Relaxed structures from a DFT study of the CsCl-type IrAl(110) / 4 atomic planes of bcc Ta(110) / CsCl-type IrAl(110) junction

They can include metastable forms and reference structures, such as a clean host or a free molecule. Learned potentials proposed many of the starting structures, and made any amorphous part.

The stack (40 Al, 40 Ir and 24 Ta atoms), relaxed in r2SCAN under constraints:
104
Lattice="5.8995 0 0 0 8.3432 0 0 0 42" pbc="T T F"
Al 1.475 0 6.5
Al 4.425 0 6.5
Ir 0 2.086 6.5
Ir 2.95 2.086 6.5
Al 1.475 4.172 6.5
Al 4.425 4.172 6.5
Ir 0 6.257 6.5
Ir 2.95 6.257 6.5
Ir 0 0 8.64
Ir 2.95 0 8.64
Al 1.475 2.086 8.64
Al 4.425 2.086 8.64
Ir 0 4.172 8.64
Ir 2.95 4.172 8.64
Al 1.475 6.257 8.64
Al 4.425 6.257 8.64
Al 1.473 0.003 10.758
Al 4.423 0.003 10.758
Ir 0 2.086 10.789
Ir 2.95 2.086 10.789
Al 1.476 4.17 10.758
Al 4.426 4.17 10.758
Ir 0 6.258 10.769
Ir 2.95 6.258 10.769
Ir 0.006 4.18 12.893
Ir 2.955 4.18 12.893
Al 1.475 6.258 12.914
Al 4.425 6.258 12.914
Ir 2.944 8.336 12.894
Ir 5.894 8.336 12.894
Al 1.475 2.086 12.964
Al 4.425 2.086 12.964
Ir 0 2.087 15.088
Ir 2.95 2.087 15.088
Al 1.499 4.182 15.054
Al 4.449 4.182 15.054
Ir 0 6.258 15.07
Ir 2.95 6.259 15.07
Al 1.451 8.336 15.056
Al 4.401 8.336 15.056
Ta 2.846 0.605 17.427
Ta 5.796 0.605 17.427
Ta 0.104 3.571 17.42
Ta 3.053 3.571 17.42
Ta 1.473 6.265 17.392
Ta 4.422 6.265 17.391
Ta 1.473 2.078 19.604
Ta 4.423 2.079 19.604
Ta 2.421 4.901 19.707
Ta 5.371 4.901 19.707
Ta 0.525 7.634 19.731
Ta 3.475 7.634 19.731
Ta 0.443 3.48 21.888
Ta 3.393 3.48 21.888
Ta 1.507 6.248 21.922
Ta 4.457 6.248 21.922
Ta 2.47 0.706 21.981
Ta 5.42 0.706 21.981
Ta 2.453 4.86 24.149
Ta 5.403 4.86 24.149
Ta 1.287 2.156 24.198
Ta 4.237 2.156 24.198
Ta 0.674 7.581 24.209
Ta 3.623 7.581 24.209
Ir 2.503 2.796 26.516
Ir 5.453 2.796 26.516
Al 0.978 4.871 26.534
Al 3.928 4.871 26.534
Ir 2.403 6.946 26.523
Ir 5.353 6.946 26.523
Al 0.978 0.7 26.59
Al 3.928 0.7 26.59
Ir 2.453 0.698 28.711
Ir 5.402 0.698 28.711
Al 0.994 2.791 28.665
Al 3.943 2.791 28.665
Ir 2.453 4.869 28.725
Ir 5.402 4.869 28.725
Al 0.962 6.947 28.669
Al 3.912 6.947 28.669
Ir 2.455 2.779 30.83
Ir 5.405 2.779 30.83
Al 0.978 4.869 30.849
Al 3.928 4.869 30.849
Ir 2.45 6.96 30.831
Ir 5.4 6.96 30.831
Al 0.978 0.698 30.855
Al 3.928 0.698 30.855
Ir 2.453 0.697 32.969
Ir 5.402 0.697 32.969
Al 0.978 2.783 32.969
Al 3.928 2.783 32.969
Ir 2.453 4.869 32.969
Ir 5.402 4.869 32.969
Al 0.978 6.955 32.969
Al 3.928 6.955 32.969
Al 0.978 0.697 35.109
Al 3.928 0.697 35.109
Ir 2.453 2.783 35.109
Ir 5.402 2.783 35.109
Al 0.978 4.869 35.109
Al 3.928 4.869 35.109
Ir 2.453 6.955 35.109
Ir 5.402 6.955 35.109

The stack (40 Al, 40 Ir and 24 Ta atoms), relaxed in r2SCAN under constraints:
104
Lattice="5.8995 0 0 0 8.3432 0 0 0 42" pbc="T T F"
Al 1.475 0 6.5
Al 4.425 0 6.5
Ir 0 2.086 6.5
Ir 2.95 2.086 6.5
Al 1.475 4.172 6.5
Al 4.425 4.172 6.5
Ir 0 6.257 6.5
Ir 2.95 6.257 6.5
Ir 0 0 8.64
Ir 2.95 0 8.64
Al 1.475 2.086 8.64
Al 4.425 2.086 8.64
Ir 0 4.172 8.64
Ir 2.95 4.172 8.64
Al 1.475 6.257 8.64
Al 4.425 6.257 8.64
Al 1.475 0 10.76
Al 4.425 0 10.76
Ir 2.947 2.091 10.778
Ir 5.897 2.091 10.778
Al 1.475 4.172 10.755
Al 4.425 4.172 10.755
Ir 0.003 6.253 10.778
Ir 2.952 6.253 10.778
Ir 0 0 12.884
Ir 2.95 0 12.884
Al 1.459 2.078 12.94
Al 4.409 2.078 12.94
Ir 0 4.172 12.898
Ir 2.95 4.172 12.898
Al 1.491 6.265 12.94
Al 4.44 6.265 12.94
Al 1.474 4.172 15.022
Al 4.424 4.172 15.022
Al 1.475 0.001 15.081
Al 4.425 0.001 15.081
Ir 2.901 2.074 15.084
Ir 5.851 2.074 15.084
Ir 0.049 6.27 15.085
Ir 2.999 6.27 15.085
Ta 1.177 2.7 17.401
Ta 4.127 2.7 17.401
Ta 1.777 5.639 17.402
Ta 4.726 5.639 17.402
Ta 0.001 8.341 17.468
Ta 2.951 8.342 17.468
Ta 0.002 4.17 19.596
Ta 2.952 4.169 19.596
Ta 1.997 1.364 19.711
Ta 4.947 1.363 19.711
Ta 0.957 6.976 19.711
Ta 3.906 6.977 19.711
Ta 0.957 2.805 21.879
Ta 3.907 2.804 21.879
Ta 1.998 5.534 21.879
Ta 4.947 5.535 21.879
Ta 0.002 8.341 21.994
Ta 2.952 8.342 21.994
Ta 0.002 4.17 24.122
Ta 2.952 4.169 24.121
Ta 1.777 1.468 24.188
Ta 4.727 1.468 24.189
Ta 1.177 6.871 24.189
Ta 4.127 6.872 24.189
Ir 0.051 2.096 26.506
Ir 3.001 2.096 26.506
Al 1.477 4.17 26.51
Al 4.427 4.17 26.51
Ir 2.903 6.243 26.506
Ir 5.853 6.244 26.506
Al 1.477 8.341 26.568
Al 4.427 8.341 26.569
Al 1.493 2.092 28.65
Al 4.443 2.092 28.65
Ir 0.002 4.17 28.706
Ir 2.952 4.17 28.706
Al 1.462 6.248 28.65
Al 4.411 6.248 28.65
Ir 0.002 8.341 28.693
Ir 2.952 8.341 28.693
Ir 0.005 2.079 30.812
Ir 2.955 2.079 30.812
Al 1.477 4.17 30.83
Al 4.427 4.17 30.83
Ir 0 6.26 30.812
Ir 2.95 6.26 30.812
Al 1.477 8.341 30.836
Al 4.427 8.341 30.836
Al 1.477 2.084 32.95
Al 4.427 2.084 32.95
Ir 0.002 4.17 32.95
Ir 2.952 4.17 32.95
Al 1.477 6.255 32.95
Al 4.427 6.255 32.95
Ir 0.002 8.341 32.95
Ir 2.952 8.341 32.95
Ir 0.002 2.084 35.09
Ir 2.952 2.084 35.09
Al 1.477 4.17 35.09
Al 4.427 4.17 35.09
Ir 0.002 6.255 35.09
Ir 2.952 6.255 35.09
Al 1.477 8.341 35.09
Al 4.427 8.341 35.09

The stack (40 Al, 40 Ir and 24 Ta atoms), relaxed in r2SCAN under constraints:
104
Lattice="5.8995 0 0 0 8.3432 0 0 0 42" pbc="T T F"
Al 1.475 0 6.5
Al 4.425 0 6.5
Ir 0 2.086 6.5
Ir 2.95 2.086 6.5
Al 1.475 4.172 6.5
Al 4.425 4.172 6.5
Ir 0 6.257 6.5
Ir 2.95 6.257 6.5
Ir 0 0 8.64
Ir 2.95 0 8.64
Al 1.475 2.086 8.64
Al 4.425 2.086 8.64
Ir 0 4.172 8.64
Ir 2.95 4.172 8.64
Al 1.475 6.257 8.64
Al 4.425 6.257 8.64
Al 1.475 0 10.76
Al 4.425 0 10.76
Ir 2.947 2.09 10.779
Ir 5.897 2.09 10.779
Al 1.475 4.171 10.754
Al 4.425 4.171 10.754
Ir 0.002 6.253 10.779
Ir 2.952 6.253 10.779
Ir 0 0 12.884
Ir 2.95 0 12.884
Al 1.46 2.078 12.942
Al 4.409 2.078 12.942
Ir 0 4.171 12.897
Ir 2.95 4.171 12.897
Al 1.491 6.265 12.941
Al 4.44 6.265 12.941
Al 1.474 4.169 15.018
Al 4.424 4.169 15.018
Ir 2.901 2.073 15.089
Ir 5.851 2.073 15.089
Ir 0.049 6.267 15.087
Ir 2.998 6.267 15.087
Al 1.475 8.342 15.077
Al 4.425 8.342 15.077
Ta 1.177 2.71 17.406
Ta 4.127 2.71 17.406
Ta 1.779 5.632 17.4
Ta 4.729 5.632 17.4
Ta 0.001 0.004 17.46
Ta 2.95 0.004 17.46
Ta 2.948 4.159 19.617
Ta 5.898 4.159 19.617
Ta 2 1.389 19.715
Ta 4.95 1.389 19.715
Ta 0.949 6.963 19.689
Ta 3.898 6.963 19.689
Ta 1.932 5.557 21.881
Ta 4.882 5.557 21.881
Ta 0.034 8.327 21.907
Ta 2.984 8.327 21.907
Ta 0.985 2.787 21.979
Ta 3.935 2.787 21.979
Ta 0.982 6.942 24.136
Ta 3.931 6.942 24.136
Ta 2.154 1.314 24.196
Ta 5.103 1.314 24.196
Ta 2.755 4.235 24.19
Ta 5.705 4.236 24.19
Ir 0.933 0.68 26.51
Ir 3.883 0.68 26.51
Ir 1.031 4.874 26.507
Ir 3.981 4.874 26.507
Al 2.457 6.948 26.52
Al 5.406 6.948 26.52
Al 2.457 2.778 26.578
Al 5.407 2.778 26.578
Al 2.441 0.682 28.656
Al 5.391 0.682 28.656
Ir 0.982 2.776 28.699
Ir 3.931 2.776 28.699
Al 2.472 4.869 28.655
Al 5.422 4.869 28.655
Ir 0.982 6.947 28.712
Ir 3.931 6.947 28.712
Ir 0.979 0.694 30.818
Ir 3.929 0.694 30.818
Al 2.457 2.776 30.842
Al 5.406 2.776 30.842
Ir 0.984 4.857 30.818
Ir 3.934 4.857 30.818
Al 2.457 6.947 30.837
Al 5.406 6.947 30.837
Al 2.456 0.689 32.957
Al 5.406 0.689 32.957
Ir 0.982 2.775 32.957
Ir 3.931 2.775 32.957
Al 2.456 4.861 32.957
Al 5.406 4.861 32.957
Ir 0.982 6.947 32.957
Ir 3.931 6.947 32.957
Ir 0.982 0.689 35.097
Ir 3.931 0.689 35.097
Al 2.456 2.775 35.097
Al 5.406 2.775 35.097
Ir 0.982 4.861 35.097
Ir 3.931 4.861 35.097
Al 2.456 6.947 35.097
Al 5.406 6.947 35.097

One of the parted halves (20 Al, 20 Ir and 24 Ta atoms), relaxed in r2SCAN with the first 16 atoms held:
64
Lattice="5.8995 0 0 0 8.3432 0 0 0 42" pbc="T T F"
Al 1.475 0 6.5
Al 4.425 0 6.5
Ir 0 2.086 6.5
Ir 2.95 2.086 6.5
Al 1.475 4.172 6.5
Al 4.425 4.172 6.5
Ir 0 6.257 6.5
Ir 2.95 6.257 6.5
Ir 0 0 8.64
Ir 2.95 0 8.64
Al 1.475 2.086 8.64
Al 4.425 2.086 8.64
Ir 0 4.172 8.64
Ir 2.95 4.172 8.64
Al 1.475 6.257 8.64
Al 4.425 6.257 8.64
Al 1.474 0.003 10.758
Al 4.423 0.003 10.758
Ir 0 2.086 10.79
Ir 2.95 2.086 10.79
Al 1.476 4.169 10.758
Al 4.426 4.169 10.758
Ir 0 6.258 10.77
Ir 2.95 6.258 10.77
Ir 0.005 4.18 12.894
Ir 2.955 4.18 12.894
Al 1.475 6.258 12.915
Al 4.425 6.258 12.914
Ir 2.945 8.336 12.894
Ir 5.895 8.336 12.894
Al 1.475 2.087 12.966
Al 4.425 2.087 12.966
Ir 0 2.086 15.09
Ir 2.95 2.086 15.09
Al 1.496 4.181 15.056
Al 4.446 4.181 15.056
Ir 0 6.258 15.07
Ir 2.95 6.258 15.069
Al 1.454 8.335 15.056
Al 4.404 8.335 15.056
Ta 2.86 0.598 17.426
Ta 5.809 0.598 17.427
Ta 0.091 3.574 17.426
Ta 3.04 3.575 17.427
Ta 1.474 6.258 17.39
Ta 4.424 6.258 17.39
Ta 1.474 2.085 19.587
Ta 4.423 2.085 19.586
Ta 2.416 4.904 19.722
Ta 5.365 4.903 19.722
Ta 0.532 7.609 19.722
Ta 3.483 7.61 19.722
Ta 2.467 0.703 21.932
Ta 5.418 0.704 21.932
Ta 0.48 3.465 21.931
Ta 3.431 3.466 21.932
Ta 1.475 6.256 21.982
Ta 4.424 6.255 21.983
Ta 1.47 2.083 24.086
Ta 4.425 2.086 24.086
Ta 2.471 4.84 24.1
Ta 5.413 4.834 24.1
Ta 0.484 7.676 24.099
Ta 3.429 7.672 24.099

One of the parted halves (20 Al and 20 Ir atoms), relaxed in r2SCAN with the first 16 atoms held:
40
Lattice="5.8995 0 0 0 8.3432 0 0 0 42" pbc="T T F"
Ir 2.453 0.697 32.969
Ir 5.402 0.697 32.969
Al 0.978 2.783 32.969
Al 3.928 2.783 32.969
Ir 2.453 4.869 32.969
Ir 5.402 4.869 32.969
Al 0.978 6.955 32.969
Al 3.928 6.955 32.969
Al 0.978 0.697 35.109
Al 3.928 0.697 35.109
Ir 2.453 2.783 35.109
Ir 5.402 2.783 35.109
Al 0.978 4.869 35.109
Al 3.928 4.869 35.109
Ir 2.453 6.955 35.109
Ir 5.402 6.955 35.109
Al 0.978 0.69 26.41
Al 3.928 0.696 26.41
Al 0.978 4.868 26.41
Al 3.927 4.861 26.41
Ir 2.449 2.779 26.663
Ir 5.406 2.779 26.663
Ir 2.456 6.95 26.664
Ir 5.399 6.95 26.663
Al 0.977 2.779 28.666
Al 3.927 2.78 28.663
Al 0.977 6.951 28.663
Al 3.927 6.951 28.666
Ir 2.452 0.694 28.754
Ir 5.402 0.694 28.754
Ir 2.452 4.865 28.754
Ir 5.402 4.865 28.754
Al 0.978 0.695 30.834
Al 3.927 0.696 30.834
Ir 2.453 2.781 30.846
Ir 5.402 2.781 30.846
Al 0.978 4.867 30.834
Al 3.927 4.867 30.834
Ir 2.452 6.953 30.847
Ir 5.402 6.953 30.847
